Relaxed structures from a DFT study of randomly placed H atoms on C sites in TiC (Fm-3m); 5.8 per 100 lattice sites, or 12% of the C sites

They can include metastable forms, forms that only their symmetry keeps from distorting, and reference structures, such as a clean host or a free molecule. Many lattices were held, and may come from another functional. Learned potentials proposed many of the starting structures, and made any amorphous part.

A periodic cell (92 C, 12 H and 104 Ti atoms), relaxed in PBEsol with the lattice free:
208
Lattice="6.4582 -8.5845 6.459 -10.7531 -6.4348 -0.0054 4.2967 -6.4361 -10.7527" pbc="T T T"
C -4.294 -15.028 -8.597
Ti -4.308 -12.871 -8.587
C -2.13 -12.888 -8.604
C -4.319 -10.726 -8.608
Ti -2.134 -10.737 -8.62
C -0.002 -10.728 -8.612
Ti 2.147 -10.735 -8.596
Ti -0.012 -8.672 -8.585
C -2.134 -8.566 -8.608
C 2.137 -8.567 -8.611
Ti 4.312 -8.599 -8.599
Ti 2.272 -6.425 -8.58
C 4.294 -6.417 -8.594
Ti -0.02 -12.875 -8.487
H -2.148 -15.104 -6.458
Ti -4.385 -15.03 -6.452
C 2.146 -15.018 -6.453
C -4.296 -12.879 -6.454
C -0.02 -12.893 -6.457
C 4.305 -12.887 -6.463
Ti 6.342 -12.877 -6.458
H -6.432 -10.723 -6.543
Ti -4.214 -10.716 -6.458
C -2.16 -10.737 -6.45
C -4.318 -8.592 -6.454
Ti -2.143 -8.578 -6.47
C -0.001 -8.568 -6.471
Ti 2.132 -8.59 -6.461
C 2.161 -6.419 -6.45
Ti 2.026 -4.286 -6.461
Ti -2.141 -17.182 -6.442
C -0.016 -17.191 -6.439
Ti 0.089 -15.03 -6.443
Ti 2.156 -12.873 -6.431
Ti -2.156 -12.781 -6.442
Ti 0.012 -10.718 -6.438
C 2.146 -10.728 -6.442
Ti 4.285 -10.709 -6.433
C 6.47 -10.742 -6.441
C 4.311 -8.577 -6.449
Ti 4.316 -6.532 -6.45
Ti -0.013 -6.445 -6.383
Ti 6.47 -15.032 -4.402
Ti -2.159 -6.434 -4.408
Ti 2.169 -6.421 -4.407
Ti 2.247 -19.3 -4.29
C -2.13 -17.198 -4.319
C 2.146 -17.182 -4.299
Ti 4.304 -17.155 -4.265
C 6.468 -17.166 -4.301
Ti -0.017 -17.074 -4.308
C -4.28 -15.028 -4.315
C -0.009 -15.033 -4.31
Ti 2.149 -15.007 -4.285
C 4.304 -15.022 -4.301
C 8.604 -14.998 -4.299
Ti -4.289 -12.873 -4.327
C -2.15 -12.891 -4.318
Ti -0.01 -12.886 -4.313
C 2.15 -12.872 -4.296
Ti 4.292 -12.868 -4.264
C 6.471 -12.892 -4.276
C -4.311 -10.724 -4.315
Ti -2.152 -10.721 -4.305
C -0.002 -10.728 -4.295
Ti 2.159 -10.737 -4.322
C 4.298 -10.731 -4.297
Ti 6.451 -10.71 -4.319
C -6.458 -8.597 -4.322
Ti -4.306 -8.595 -4.321
C -2.153 -8.564 -4.29
Ti -0.002 -8.574 -4.306
C 2.149 -8.565 -4.282
Ti 4.281 -8.586 -4.272
C -4.3 -6.432 -4.283
C -0.007 -6.429 -4.309
C 4.289 -6.423 -4.302
Ti -0.018 -4.275 -4.282
C 2.168 -4.305 -4.305
H 0.012 -19.317 -4.217
Ti -2.161 -15.013 -4.191
Ti 8.493 -12.89 -4.171
Ti -6.46 -10.734 -4.186
Ti -0.001 -10.742 -2.266
Ti -4.4 -6.433 -2.255
Ti 0 -6.417 -2.257
C -2.153 -15.019 -2.163
C -4.313 -12.871 -2.153
C -6.461 -10.744 -2.165
Ti -4.297 -10.737 -2.162
C -2.142 -10.716 -2.151
Ti 4.308 -10.723 -2.157
Ti -2.162 -8.676 -2.156
Ti 2.145 -8.678 -2.152
C -8.608 -8.59 -2.152
C -6.429 -6.437 -2.152
H -2.073 -6.351 -2.17
H 2.061 -6.416 -2.159
Ti 0.093 -2.139 -2.162
Ti 0.029 -19.302 -2.133
Ti -2.124 -17.162 -2.129
C -0.001 -17.185 -2.147
Ti 2.133 -17.182 -2.15
Ti -4.292 -15.024 -2.14
Ti 0.007 -15.014 -2.149
C 2.159 -15.022 -2.148
Ti 4.2 -15.021 -2.144
H 6.45 -15.035 -2.128
Ti -2.135 -12.859 -2.136
C -0.001 -12.855 -2.133
Ti 2.131 -12.859 -2.142
C 4.313 -12.884 -2.146
C 8.591 -12.889 -2.144
Ti 6.42 -12.766 -2.133
C 2.136 -10.714 -2.135
C 6.442 -10.737 -2.139
Ti -6.449 -8.569 -2.141
C 4.288 -8.566 -2.15
C -4.283 -8.547 -2.136
C -0.008 -8.544 -2.14
Ti 4.422 -6.454 -2.144
Ti -2.148 -4.297 -2.138
C -0.001 -4.31 -2.146
Ti 2.134 -4.208 -2.129
Ti -0.011 -8.552 -0.117
C -2.138 -17.179 0.005
Ti 0.003 -17.077 0.004
C -4.295 -15.018 -0.002
Ti -2.172 -15.02 0.007
C 0.005 -15.017 0.003
Ti 2.153 -15.02 -0.005
C 4.303 -15.016 0.005
Ti 0.008 -12.972 -0.009
Ti -4.289 -12.879 0
C -2.135 -12.856 0
C 2.134 -12.855 0.005
Ti 4.303 -12.884 -0.017
C 6.463 -12.887 -0.009
Ti -6.46 -10.732 -0.021
C -4.295 -10.722 -0.005
Ti -2.239 -10.727 0.015
Ti 2.234 -10.723 0.013
C 4.291 -10.726 0.014
Ti 6.451 -10.708 0.009
H -0.002 -10.638 0.012
Ti -4.293 -8.665 -0.03
Ti -8.6 -8.58 0.008
C -6.439 -8.568 0.005
C -2.132 -8.554 -0.003
C 2.098 -8.556 0.003
Ti 4.316 -8.577 -0.02
H -0.071 -6.509 -0.003
C -8.593 -6.43 -0.004
Ti -6.556 -6.435 -0.003
H -4.215 -6.439 -0.006
C 4.29 -6.44 0.004
C -6.453 -4.302 -0.005
C -2.149 -4.323 -0.019
C 2.134 -4.333 -0.019
Ti -4.272 -4.21 -0.028
Ti -0.009 -4.193 -0.018
C -0.007 -2.147 -0.007
Ti 0.001 -0.087 -0.016
Ti -2.144 -6.449 0.104
Ti 2.225 -6.446 0.095
Ti -2.164 -2.128 0.111
Ti -6.441 -8.578 2.044
Ti -2.125 -17.166 2.13
Ti -4.301 -15.031 2.15
Ti -2.129 -12.879 2.122
Ti 2.173 -12.867 2.144
C -0.003 -12.849 2.15
C -2.103 -10.704 2.127
Ti 4.325 -10.737 2.065
Ti -2.236 -8.591 2.138
H -0.01 -8.583 2.144
C -2.128 -6.452 2.133
C 2.129 -6.456 2.147
Ti 4.318 -6.43 2.066
C -2.138 -15.021 2.153
Ti -0.021 -15.027 2.151
C -4.29 -12.868 2.167
C 4.302 -12.865 2.17
Ti -0.006 -10.818 2.233
C -6.448 -10.741 2.167
Ti -4.33 -10.728 2.163
C 2.13 -10.705 2.15
C 6.436 -10.727 2.169
C -4.297 -8.579 2.153
Ti 2.257 -8.59 2.167
C 4.294 -8.577 2.181
Ti -0.006 -6.343 2.245
C -0.004 -4.313 2.151
Ti 2.172 -4.282 2.169
Ti -4.186 -12.874 4.192
C -4.311 -14.994 4.32
Ti -2.151 -15.015 4.297
C -2.165 -12.872 4.312
Ti 0.015 -12.893 4.316
C 2.179 -12.888 4.317
Ti -2.142 -10.732 4.319
C 0.012 -10.721 4.284
Ti 2.061 -10.726 4.286
H 4.312 -10.717 4.294
C 2.163 -8.579 4.312
Ti 4.339 -8.571 4.316
H 4.324 -6.448 4.305
Ti -0.025 -8.588 4.411

A periodic cell (92 C, 12 H and 104 Ti atoms), relaxed in PBEsol with the lattice free:
208
Lattice="-10.7455 -0.0011 -6.4376 -4.2999 8.6021 8.5876 4.3008 8.6011 -8.5861" pbc="T T T"
C -6.453 8.602 -12.875
Ti -4.304 8.613 -12.881
C -6.453 6.444 -10.732
Ti -8.521 6.55 -10.728
Ti -4.285 6.482 -10.729
Ti -6.414 8.619 -10.734
C -4.298 8.601 -10.727
Ti -2.138 8.58 -10.749
C 0.007 8.596 -10.745
Ti -8.568 10.757 -10.725
C -6.445 10.751 -10.724
Ti -4.305 10.753 -10.742
Ti -2.151 10.741 -8.692
C -6.454 4.268 -8.62
C -8.644 6.428 -8.633
C -4.292 6.44 -8.583
Ti -2.144 6.441 -8.59
Ti -6.435 6.463 -8.576
Ti -8.493 8.602 -8.58
C -6.459 8.601 -8.583
Ti -4.28 8.612 -8.576
C -2.144 8.615 -8.561
Ti -0.005 8.622 -8.583
C 2.149 8.597 -8.581
C -8.618 10.741 -8.583
Ti -6.44 10.764 -8.59
C -4.281 10.754 -8.563
Ti -8.572 12.926 -8.572
C -6.445 12.904 -8.578
Ti -8.528 4.301 -8.511
C -6.438 2.148 -6.464
C -8.606 4.302 -6.46
C -4.289 4.28 -6.458
Ti 0.011 6.492 -6.522
C -8.612 8.599 -6.46
Ti 2.165 8.605 -6.454
Ti -2.159 13 -6.512
Ti -8.608 2.146 -6.409
Ti -6.437 4.301 -6.429
Ti -2.249 4.283 -6.445
C -6.446 6.447 -6.446
C -2.116 6.443 -6.42
C 2.11 6.41 -6.395
Ti -8.6 6.453 -6.427
Ti -4.323 6.458 -6.435
Ti -2.153 8.496 -6.439
Ti -10.753 8.601 -6.357
Ti -6.452 8.591 -6.43
C -4.282 8.611 -6.435
C -0.01 8.591 -6.413
Ti -8.593 10.747 -6.447
C -6.435 10.748 -6.443
Ti -4.395 10.742 -6.442
H -2.151 10.748 -6.35
C 2.139 10.749 -6.437
Ti 0.094 10.775 -6.446
Ti -10.738 12.917 -6.438
C -8.593 12.902 -6.434
Ti -6.463 12.916 -6.434
C -4.254 12.901 -6.388
Ti -8.61 15.06 -6.445
C -6.422 15.054 -6.421
Ti -10.747 17.187 -6.425
Ti -10.746 4.304 -6.315
Ti -0.006 8.706 -4.374
Ti -10.751 10.751 -4.37
Ti -10.75 2.137 -4.273
C -8.593 2.147 -4.292
C -4.296 2.143 -4.299
Ti -6.465 2.158 -4.286
C -10.75 4.296 -4.299
Ti -8.584 4.3 -4.277
C -6.448 4.294 -4.295
Ti -4.328 4.309 -4.281
C -2.072 4.295 -4.293
Ti -0.017 4.314 -4.301
C -4.292 6.442 -4.297
Ti -2.243 6.421 -4.292
H 0.019 6.395 -4.291
Ti -10.742 6.452 -4.283
C -8.601 6.45 -4.294
Ti -6.452 6.455 -4.295
C -10.751 8.609 -4.298
Ti -8.595 8.592 -4.288
C -6.448 8.596 -4.295
Ti -4.315 8.597 -4.297
C -2.115 8.609 -4.272
C 2.127 8.584 -4.276
C -8.606 10.75 -4.271
Ti -6.461 10.732 -4.305
Ti -2.147 10.662 -4.264
C -0.04 10.746 -4.269
C -4.269 10.764 -4.289
Ti -4.383 12.792 -4.286
C -10.764 12.888 -4.27
Ti -8.605 12.898 -4.31
C -6.427 12.907 -4.291
H -2.159 12.894 -4.27
Ti 0.093 12.912 -4.297
Ti -6.553 15.05 -4.291
Ti -10.739 15.06 -4.296
C -8.585 15.052 -4.289
H -4.285 15.064 -4.279
C -2.116 2.171 -2.159
Ti -6.454 4.307 -2.159
H 0.039 4.364 -2.223
Ti -8.589 6.427 -2.156
C -2.119 6.442 -2.165
Ti -2.226 8.482 -2.153
H -0.015 8.507 -2.158
Ti -8.496 10.747 -2.235
Ti -4.378 10.736 -2.153
H -2.146 10.734 -2.201
H -10.819 10.773 -2.16
C -4.264 12.898 -2.164
C -0.018 12.892 -2.161
C -2.163 15.044 -2.174
C -6.429 15.056 -2.156
C -6.447 2.15 -2.128
Ti -4.305 2.146 -2.133
Ti 0.003 2.075 -2.062
Ti -10.745 4.3 -2.134
C -8.598 4.301 -2.141
C -4.288 4.292 -2.143
Ti -2.25 4.29 -2.145
C -6.45 6.447 -2.142
Ti -4.328 6.442 -2.139
Ti 0.007 6.411 -2.084
C -10.742 6.463 -2.139
Ti -10.742 8.499 -2.137
C -12.89 8.628 -2.146
C -8.618 8.64 -2.133
Ti -6.45 8.595 -2.139
C -4.281 8.6 -2.145
C -6.456 10.748 -2.143
Ti 0.087 10.874 -2.143
C -8.615 12.88 -2.128
Ti -6.455 12.911 -2.146
Ti -10.641 12.987 -2.144
Ti -2.152 13.012 -2.086
Ti -4.303 15.064 -2.068
Ti 0.009 15.059 -2.131
Ti -4.282 12.897 -0.106
C -4.313 2.148 0.018
Ti -2.145 2.157 -0.001
C -0.003 2.167 -0.02
Ti -8.598 4.284 -0.011
C -6.45 4.294 0.032
Ti -4.306 4.291 0.01
C -2.143 4.303 -0.009
Ti -10.761 6.433 0.002
Ti -2.146 6.428 0.012
C -0.003 6.441 -0.022
C -12.893 6.456 0.008
C -8.598 6.462 0.012
Ti -6.432 6.458 -0.024
C -4.306 6.455 0.004
Ti -8.603 8.516 -0.012
Ti -12.898 8.588 0.007
C -10.733 8.639 -0.018
C -6.462 8.612 0.004
Ti -4.29 8.577 -0.008
C -2.131 8.616 -0.048
H -8.606 10.743 0.006
C -0.011 10.74 -0.023
C -12.91 10.793 -0.033
Ti -6.349 10.76 0.02
C -4.297 10.762 0.002
C -6.451 12.886 0.017
C -2.153 12.898 -0.005
Ti -8.598 13.002 -0.005
C -4.302 15.043 0.006
Ti -2.141 15.064 0.015
C -0.002 15.056 0.003
Ti -10.845 10.747 0.081
Ti -2.145 10.741 0.078
Ti -4.285 6.449 2.132
Ti -8.602 6.454 2.059
C -2.154 6.453 2.146
C -12.898 8.604 2.15
Ti -6.465 8.619 2.141
C -4.294 8.625 2.15
Ti -4.292 10.67 2.092
Ti -2.068 12.896 2.092
C -4.33 4.282 2.169
Ti -2.143 4.308 2.154
C -6.467 6.428 2.179
Ti -10.736 8.593 2.159
C -8.594 8.604 2.151
Ti -2.148 8.589 2.162
Ti -8.607 10.749 2.232
C -6.426 10.768 2.154
C -2.164 10.783 2.17
H -4.276 12.927 2.193
C -2.161 4.305 4.294
Ti -2.149 6.447 4.293
C -4.311 6.463 4.294
Ti -6.37 6.56 4.296
Ti -4.289 8.514 4.296
C -10.731 8.59 4.297
C -6.433 8.598 4.294
Ti -8.605 8.69 4.306
Ti -2.205 10.69 4.28
Ti -6.513 10.768 4.304
H -4.249 10.818 4.266
H -2.169 12.881 4.271
Ti -6.455 8.61 6.446
C -4.297 8.633 6.437

A periodic cell (92 C, 12 H and 104 Ti atoms), relaxed in PBEsol with the lattice free:
208
Lattice="-0.0003 -8.5979 8.5967 -4.3068 8.5928 8.5917 -12.899 -2.1431 -2.1423" pbc="T T T"
Ti -12.898 -4.203 0.018
C -12.905 -2.15 -0.001
Ti -10.766 -2.146 -0.008
C -8.604 -2.144 0.007
Ti -8.683 -0.088 0.019
H -6.452 -0.051 -0.004
Ti -12.906 -0.007 0.119
Ti -4.205 -0.016 0.098
C -12.897 -4.3 2.149
C -8.586 -4.31 2.12
Ti -8.59 -2.159 2.15
Ti -4.307 -2.148 2.143
C -12.881 0.026 2.146
C -8.604 0.04 2.102
C -4.302 -0.006 2.125
Ti -12.894 -6.437 2.24
Ti -10.757 -4.31 2.157
Ti -6.459 -4.308 2.235
Ti -12.908 -2.159 2.176
C -2.132 -2.176 2.151
C -10.749 -2.133 2.163
C -6.45 -2.149 2.156
Ti -10.742 -0.103 2.18
Ti -6.447 -0.005 2.237
Ti -2.132 0.019 2.167
C -15.039 2.15 2.157
Ti -8.523 2.143 2.219
Ti -13.015 2.158 2.176
Ti -4.297 2.15 2.164
Ti -6.453 -2.145 4.216
Ti -6.449 2.153 4.224
Ti -10.753 -6.452 4.297
C -12.901 -6.446 4.298
C -8.601 -6.441 4.303
Ti -12.899 -4.287 4.291
C -10.749 -4.296 4.312
Ti -8.594 -4.275 4.306
C -6.451 -4.288 4.304
Ti -4.309 -4.281 4.315
C -2.136 -4.298 4.284
Ti -10.748 -2.15 4.285
Ti -2.136 -2.158 4.286
C -12.906 -2.142 4.318
C -8.593 -2.147 4.313
C -4.314 -2.146 4.316
Ti -12.887 0.011 4.294
C -10.754 0.013 4.289
Ti -8.606 0 4.326
C -6.45 0 4.299
Ti -4.303 -0.01 4.32
C -2.146 0.002 4.297
C -4.307 2.147 4.308
Ti -2.17 2.134 4.299
Ti -15.045 2.164 4.301
C -12.901 2.153 4.302
C -8.602 2.151 4.289
C -15.057 4.297 4.304
Ti -12.908 4.302 4.303
Ti -8.592 4.285 4.295
C -6.46 4.281 4.307
Ti -4.316 4.287 4.296
Ti -10.752 2.141 4.374
H -12.895 -8.592 6.441
Ti -10.664 -8.606 6.432
Ti -8.604 -6.437 6.361
Ti -4.296 -6.364 6.435
Ti -12.912 -6.34 6.433
Ti -6.451 -4.391 6.439
Ti -10.753 -4.286 6.359
C -4.305 -4.299 6.445
Ti -4.194 -2.152 6.443
Ti -12.904 -2.14 6.362
Ti -8.702 -2.137 6.433
H -6.464 -2.082 6.428
C -2.162 -2.147 6.449
Ti -10.784 0 6.449
C -8.578 0.001 6.443
Ti -6.457 0.008 6.438
Ti -2.138 0 6.441
H -6.469 2.072 6.405
Ti -4.195 2.131 6.436
C -2.171 2.146 6.445
Ti -12.911 2.156 6.372
Ti -8.692 2.156 6.443
Ti -10.782 4.31 6.367
Ti -6.449 4.4 6.419
Ti -12.903 6.438 6.445
C -6.461 6.439 6.445
C -8.594 -8.582 6.468
C -6.449 -6.466 6.48
C -2.147 -6.461 6.464
C -10.761 -6.445 6.494
C -12.885 -4.287 6.485
C -8.605 -4.3 6.488
Ti -2.137 -4.306 6.465
C -10.753 -2.156 6.476
C -15.034 -2.145 6.468
Ti -15.044 0.008 6.473
C -12.905 0.009 6.473
C -4.317 -0.004 6.451
C -15.059 2.15 6.463
C -10.754 2.165 6.459
Ti -15.061 4.272 6.452
C -12.888 4.284 6.486
C -8.604 4.298 6.456
C -4.324 4.279 6.457
Ti -8.626 6.364 6.459
Ti -10.843 -6.536 8.51
Ti -4.309 4.278 8.484
C -10.758 -8.562 8.6
C -2.157 -8.591 8.592
C -4.301 -6.474 8.578
C -12.876 -6.435 8.603
H -8.629 -6.447 8.613
Ti -6.337 -6.383 8.591
Ti -2.235 -6.45 8.583
Ti -13.001 -4.382 8.619
C -15.034 -4.288 8.6
H -10.751 -4.313 8.617
C -6.462 -4.299 8.586
Ti -4.295 -4.267 8.597
C -2.129 -4.313 8.599
Ti -8.498 -4.195 8.585
C -8.607 -2.157 8.587
Ti -15.15 -2.146 8.597
H -12.885 -2.073 8.597
C -4.31 -2.15 8.586
Ti -2.156 -2.129 8.602
Ti -10.686 -2.038 8.606
C -15.062 0 8.598
Ti -12.925 0.01 8.599
C -10.749 0.006 8.597
Ti -8.562 0.004 8.57
C -6.451 0.002 8.579
Ti -4.32 -0.01 8.562
Ti -15.071 2.139 8.605
H -12.984 2.079 8.592
Ti -10.666 2.05 8.601
C -8.624 2.164 8.587
C -4.323 2.161 8.595
C -15.047 4.285 8.597
Ti -8.498 4.284 8.577
C -6.456 4.276 8.582
Ti -13.002 4.399 8.601
H -10.763 4.37 8.588
Ti -6.444 6.448 8.604
Ti -10.734 6.455 8.586
C -8.622 6.465 8.581
C -4.302 6.45 8.601
Ti -4.29 8.501 8.597
Ti -6.431 -2.132 8.697
Ti -6.428 2.144 8.714
C -6.463 -6.463 10.728
H -10.721 -6.426 10.744
C -2.132 -6.448 10.735
C -8.657 -4.351 10.691
C -12.863 -4.3 10.708
C -4.305 -4.306 10.741
Ti -2.179 -4.331 10.726
C -15.039 -2.153 10.738
C -10.769 -2.163 10.717
C -6.458 -2.155 10.733
Ti -15.047 0.005 10.729
C -12.907 0 10.736
Ti -10.778 0.004 10.743
C -4.301 0.002 10.749
C -15.059 2.148 10.732
C -10.766 2.171 10.706
Ti -8.626 2.152 10.744
C -6.434 2.167 10.735
C -8.6 4.297 10.737
Ti -15.074 -4.28 10.753
Ti -6.436 -4.299 10.753
Ti -10.757 -4.204 10.824
Ti -4.307 -2.17 10.756
Ti -8.603 -2.146 10.754
C -8.602 -0.001 10.761
Ti -6.457 -0.016 10.751
Ti -4.301 2.047 10.755
Ti -12.906 2.157 10.84
Ti -6.558 4.31 10.771
H -4.231 4.294 10.758
Ti -12.916 -2.132 10.851
Ti -8.599 0 12.784
C -10.759 -4.3 12.89
C -4.3 -2.154 12.892
Ti -15.056 -2.146 12.913
C -12.908 -2.149 12.887
Ti -10.737 -2.135 12.912
C -8.609 -2.14 12.898
Ti -6.472 -2.139 12.894
C -15.072 0.003 12.916
Ti -12.914 -0.002 12.884
C -10.751 0.001 12.915
C -6.469 -0.006 12.907
Ti -4.305 -0.02 12.891
Ti -10.739 2.136 12.891
C -8.606 2.131 12.907
Ti -6.467 2.147 12.893
C -4.306 2.148 12.9
Ti -4.29 2.149 14.949
Ti -4.288 -2.155 15.025
C -15.073 -2.129 15.046
Ti -10.855 0.006 14.956
Ti -6.344 0.005 15.043
C -4.317 0.003 15.048
C -10.74 -2.128 15.063
H -8.621 -0.007 15.054
